Relaxed structures: La0.5Bi0.5LuO3/KNb0.75Sb0.25O3 on Sr0.5Pb0.5Zr0.5Sn0.5O3(001)

Each layer is strained to the substrate's lattice, and an alloy is one ordered cell. In a superlattice, the layers' middles were held while the interfaces relaxed.

Bulk La0.5Bi0.5LuO3, strained in its (001) plane, started from a⁻a⁻c⁺ tilts (La0.5Bi0.5LuO3), relaxed in r2SCAN:
{"group": "P2_1/m", "cell": {"a": 5.785, "b": 8.509, "c": 5.785, "beta": 90.0}, "sites": [["Bi", "2e", 0.0137, 0.25, 0.5315], ["La", "2e", 0.4916, 0.25, 0.0422], ["Lu", "2a", 0, 0, 0], ["Lu", "2d", 0.5, 0, 0.5], ["O", "2e", 0.1127, 0.75, 0.0391], ["O", "2e", 0.37, 0.75, 0.5393], ["O", "4f", 0.1892, 0.0742, 0.3109], ["O", "4f", 0.3213, 0.0514, 0.8179]]}

Bulk La0.5Bi0.5LuO3, strained in its (001) plane, started from a⁻a⁻c⁻ tilts (La0.5Bi0.5LuO3), relaxed in r2SCAN:
{"group": "Pmma", "cell": {"a": 8.603, "b": 5.785, "c": 5.785}, "sites": [["Bi", "2f", 0.25, 0.5, 0.0442], ["La", "2e", 0.25, 0, 0.4804], ["Lu", "2a", 0, 0, 0], ["Lu", "2d", 0, 0.5, 0.5], ["O", "2e", 0.25, 0, 0.8751], ["O", "2f", 0.25, 0.5, 0.6307], ["O", "8l", 0.0794, 0.2501, 0.2505]]}

Bulk KNb0.75Sb0.25O3, strained in its (001) plane, started from a⁻a⁻c⁻ tilts (KNb0.75Sb0.25O3), relaxed in r2SCAN:
{"group": "P4/mmm", "cell": {"a": 5.785, "c": 7.901}, "sites": [["K", "4i", 0, 0.5, 0.2494], ["Nb", "1a", 0, 0, 0], ["Nb", "1b", 0, 0, 0.5], ["Nb", "1c", 0.5, 0.5, 0], ["O", "2g", 0, 0, 0.25], ["O", "2h", 0.5, 0.5, 0.2498], ["O", "4j", 0.25, 0.25, 0], ["O", "4k", 0.2496, 0.2496, 0.5], ["Sb", "1d", 0.5, 0.5, 0.5]]}

A superlattice of the two layers (6 Bi, 11 K, 7 La, 13 Lu, 8 Nb, 72 O and 3 Sb atoms), relaxed in r2SCAN:
120
Lattice="5.785 0 0 0 5.785 0 0 -0.0001 49.3809" pbc="T T T"
O 0.114 0.005 1.903
K 2.884 5.758 2.034
K 0.008 2.847 2.054
O 2.804 2.89 2.055
O 4.354 1.42 3.947
O 4.358 4.344 3.945
O 1.436 1.412 4.006
Sb 2.899 2.873 3.961
O 1.426 4.343 4.004
Nb 0.022 5.764 3.97
O 2.907 2.89 5.929
K 5.783 2.883 5.939
K 2.903 5.778 5.939
O 5.772 5.779 5.933
Nb 0 0 7.901
O 1.446 1.446 7.901
O 4.339 1.446 7.901
Nb 2.893 2.892 7.901
O 1.446 4.339 7.901
O 4.339 4.339 7.901
O 0 0 9.876
K 2.892 0 9.871
K 0 2.892 9.871
O 2.892 2.892 9.875
Nb 0 0 11.851
O 1.444 1.444 11.851
O 4.341 1.444 11.851
Sb 2.893 2.892 11.851
O 1.444 4.341 11.851
O 4.341 4.341 11.851
O 0 0 13.827
K 2.893 0 13.832
K 0 2.892 13.832
O 2.893 2.892 13.828
Nb 5.595 0.003 15.818
O 4.371 1.425 15.83
O 1.483 1.484 15.781
Nb 2.701 2.897 15.792
O 1.484 4.309 15.78
O 4.37 4.369 15.829
O 0.107 0.002 17.756
K 2.801 0.019 17.764
O 2.822 2.897 17.796
K 5.746 2.902 17.767
O 4.335 1.428 19.632
O 4.351 4.363 19.603
Sb 2.884 2.946 19.749
Nb 5.681 0.029 19.772
O 1.486 1.445 19.919
O 1.538 4.43 19.925
O 3.188 2.838 21.647
K 0.03 2.989 21.744
O 5.454 5.725 21.652
La 2.797 0.221 21.884
O 1.33 1.564 23.351
O 1.927 4.711 23.501
Lu 2.873 2.858 23.876
Lu 0.085 5.754 23.926
O 3.993 1.002 24.114
O 4.72 3.95 24.5
La 2.974 5.543 25.929
O 0.674 0.155 26.018
Bi 5.729 2.724 25.99
O 2.167 3.12 25.992
O 4.705 3.979 27.476
O 3.939 1.05 27.631
Lu 2.909 2.889 28.115
Lu 0.011 5.781 28.119
O 1.857 4.709 28.576
O 1.112 1.787 28.747
La 2.845 0.242 30.243
O 3.658 2.656 30.237
Bi 0.093 3.077 30.234
O 5.13 5.553 30.24
O 1.094 1.798 31.732
O 1.858 4.732 31.926
Lu 0 0 32.364
Lu 2.893 2.892 32.364
O 3.927 1.053 32.801
O 4.691 3.986 32.995
O 0.652 0.226 34.491
Bi 5.706 2.71 34.491
O 2.14 3.12 34.491
La 2.941 5.541 34.491
O 4.691 3.986 35.987
O 3.927 1.053 36.18
Lu 0 0 36.618
Lu 2.893 2.892 36.618
O 1.858 4.732 37.055
O 1.094 1.798 37.249
La 2.844 0.244 38.745
O 3.645 2.665 38.745
Bi 0.079 3.075 38.745
O 5.133 5.558 38.745
O 1.097 1.797 40.23
O 1.849 4.729 40.418
Lu 0 0.009 40.865
Lu 2.885 2.895 40.865
O 3.926 1.062 41.315
O 4.677 4.002 41.514
O 0.661 0.224 42.976
Bi 5.685 2.738 43.004
O 2.12 3.133 42.974
La 2.95 5.542 43.006
O 4.696 3.99 44.513
O 3.921 1.043 44.726
Lu 0.033 0.042 45.077
Lu 2.833 2.885 45.096
O 1.873 4.754 45.51
O 1.144 1.754 45.784
La 2.808 0.25 47.185
O 3.545 2.744 47.19
O 5.259 5.497 47.232
Bi 5.714 3.2 47.358
O 1.164 1.516 48.886
O 1.603 4.616 48.862
Nb 5.714 0.006 49.342
O 4.148 1.054 49.33
Lu 2.898 2.925 49.33
O 4.764 4.051 49.369
